Relaxed structures: I41/amd Sn(100) on Im-3m Cr(110)

5 cells of Sn(100) on 8 of Cr(110), with [010] along [001]; the film is strained by +4.8% and +1.1% in the plane and −3.8% along its normal. The learned potential PET-MAD placed the film on the substrate, for up to three pairs of terminations. DFT then relaxed up to 6 Å on each side of the interface, with the rest of the substrate held and the rest of the film rigid, and the same atoms of each slab alone.

The interface (Cr96Sn40), relaxed in r2SCAN+rVV10:
136
Lattice="5.9016 0 0 0 16.6921 0 0 0 34.56" pbc="T T F"
Cr 1.475 0 6.861
Cr 4.426 0 6.861
Cr 0 2.087 6.861
Cr 2.951 2.087 6.861
Cr 1.475 4.173 6.861
Cr 4.426 4.173 6.861
Cr 0 6.26 6.861
Cr 2.951 6.26 6.861
Cr 1.475 8.346 6.861
Cr 4.426 8.346 6.861
Cr 0 10.433 6.861
Cr 2.951 10.433 6.861
Cr 1.475 12.519 6.861
Cr 4.426 12.519 6.861
Cr 0 14.606 6.861
Cr 2.951 14.606 6.861
Cr 0 0 8.947
Cr 2.951 0 8.947
Cr 1.475 2.087 8.947
Cr 4.426 2.087 8.947
Cr 0 4.173 8.947
Cr 2.951 4.173 8.947
Cr 1.475 6.26 8.947
Cr 4.426 6.26 8.947
Cr 0 8.346 8.947
Cr 2.951 8.346 8.947
Cr 1.475 10.433 8.947
Cr 4.426 10.433 8.947
Cr 0 12.519 8.947
Cr 2.951 12.519 8.947
Cr 1.475 14.606 8.947
Cr 4.426 14.606 8.947
Cr 1.475 0 11.034
Cr 4.426 0 11.034
Cr 0 2.087 11.034
Cr 2.951 2.087 11.034
Cr 1.475 4.173 11.034
Cr 4.426 4.173 11.034
Cr 0 6.26 11.034
Cr 2.951 6.26 11.034
Cr 1.475 8.346 11.034
Cr 4.426 8.346 11.034
Cr 0 10.433 11.034
Cr 2.951 10.433 11.034
Cr 1.475 12.519 11.034
Cr 4.426 12.519 11.034
Cr 0 14.606 11.034
Cr 2.951 14.606 11.034
Cr 2.944 -0.001 13.121
Cr 5.896 -0.002 13.121
Cr 1.467 2.087 13.123
Cr 4.418 2.086 13.123
Cr 2.945 4.175 13.121
Cr 5.895 4.174 13.121
Cr 1.475 6.258 13.121
Cr 4.426 6.259 13.121
Cr 0.005 8.344 13.115
Cr 2.956 8.343 13.115
Cr 1.482 10.433 13.109
Cr 4.433 10.433 13.109
Cr 0.005 12.523 13.115
Cr 2.956 12.522 13.115
Cr 1.475 14.607 13.121
Cr 4.426 14.607 13.121
Cr 2.928 2.09 15.209
Cr 5.879 2.084 15.209
Cr 1.459 4.184 15.208
Cr 4.408 4.181 15.206
Cr 0 6.266 15.215
Cr 2.95 6.264 15.218
Cr 1.488 8.341 15.201
Cr 4.438 8.343 15.199
Cr 0.019 10.436 15.175
Cr 2.97 10.431 15.175
Cr 1.487 12.524 15.199
Cr 4.439 12.526 15.201
Cr -0.001 14.602 15.218
Cr 2.951 14.601 15.215
Cr 1.458 16.686 15.207
Cr 4.41 16.682 15.209
Cr 1.52 10.434 17.22
Cr 4.472 10.434 17.22
Cr 1.425 2.1 17.269
Cr 4.377 2.075 17.268
Cr 2.91 4.197 17.282
Cr 5.846 4.184 17.266
Cr 1.477 6.261 17.335
Cr 4.446 6.267 17.319
Cr 0.032 8.391 17.259
Cr 2.975 8.367 17.273
Cr 0.025 12.502 17.274
Cr 2.984 12.476 17.259
Cr 1.498 14.6 17.319
Cr 4.428 14.606 17.335
Cr 2.897 16.683 17.266
Cr 5.863 16.67 17.284
Sn 3.042 10.295 19.528
Sn 0.091 10.577 19.529
Sn 4.239 0.349 19.629
Sn 1.291 0.517 19.643
Sn 4.24 3.658 19.64
Sn 1.287 3.846 19.631
Sn 3.084 6.827 19.68
Sn 0.131 7 19.697
Sn 3.083 13.861 19.697
Sn 0.134 14.063 19.68
Sn 0.284 8.784 22.218
Sn 3.243 12.098 22.228
Sn 0.768 2.028 22.341
Sn 3.719 2.174 22.346
Sn 0.513 5.327 22.342
Sn 3.234 8.87 22.261
Sn 0.29 12.025 22.255
Sn 3.478 15.572 22.328
Sn 3.457 5.447 22.392
Sn 0.52 15.441 22.398
Sn 3.439 0.266 25.121
Sn 0.487 0.596 25.127
Sn 3.439 3.605 25.121
Sn 0.487 3.934 25.127
Sn 3.439 6.943 25.121
Sn 0.487 7.273 25.127
Sn 3.439 10.282 25.121
Sn 0.487 10.611 25.127
Sn 3.439 13.62 25.121
Sn 0.487 13.95 25.127
Sn 3.438 2.007 27.744
Sn 3.438 5.346 27.744
Sn 3.438 8.684 27.744
Sn 3.438 12.022 27.744
Sn 3.438 15.361 27.744
Sn 0.484 2.19 27.754
Sn 0.484 5.528 27.754
Sn 0.484 8.867 27.754
Sn 0.484 12.205 27.754
Sn 0.484 15.544 27.754

The strained slab of I41/amd Sn(100) alone (Sn40), relaxed in r2SCAN+rVV10:
40
Lattice="5.9016 0 0 0 16.6921 0 0 0 21.6" pbc="T T F"
Sn 3.381 0.449 6.678
Sn 0.434 3.871 6.705
Sn 0.441 6.868 6.696
Sn 3.391 7.305 6.689
Sn 3.389 10.289 6.725
Sn 0.432 13.746 6.696
Sn 0.438 10.697 6.798
Sn 0.43 0.346 6.943
Sn 3.385 3.559 6.854
Sn 3.383 13.976 6.866
Sn 3.387 5.594 9.221
Sn 0.441 8.676 9.163
Sn 0.433 2.216 9.338
Sn 3.388 12.063 9.266
Sn 3.384 2.023 9.445
Sn 0.431 15.266 9.415
Sn 3.382 15.626 9.422
Sn 0.436 5.376 9.454
Sn 3.391 8.826 9.466
Sn 0.437 12.163 9.455
Sn 3.385 0.27 12.267
Sn 0.433 0.6 12.273
Sn 3.385 3.609 12.267
Sn 0.433 3.938 12.273
Sn 3.385 6.947 12.267
Sn 0.433 7.277 12.273
Sn 3.385 10.285 12.267
Sn 0.433 10.615 12.273
Sn 3.385 13.624 12.267
Sn 0.433 13.953 12.273
Sn 3.384 2.011 14.891
Sn 0.43 2.194 14.901
Sn 3.384 5.349 14.891
Sn 0.43 5.532 14.901
Sn 3.384 8.688 14.891
Sn 0.43 8.871 14.901
Sn 3.384 12.026 14.891
Sn 0.43 12.209 14.901
Sn 3.384 15.365 14.891
Sn 0.43 15.547 14.901
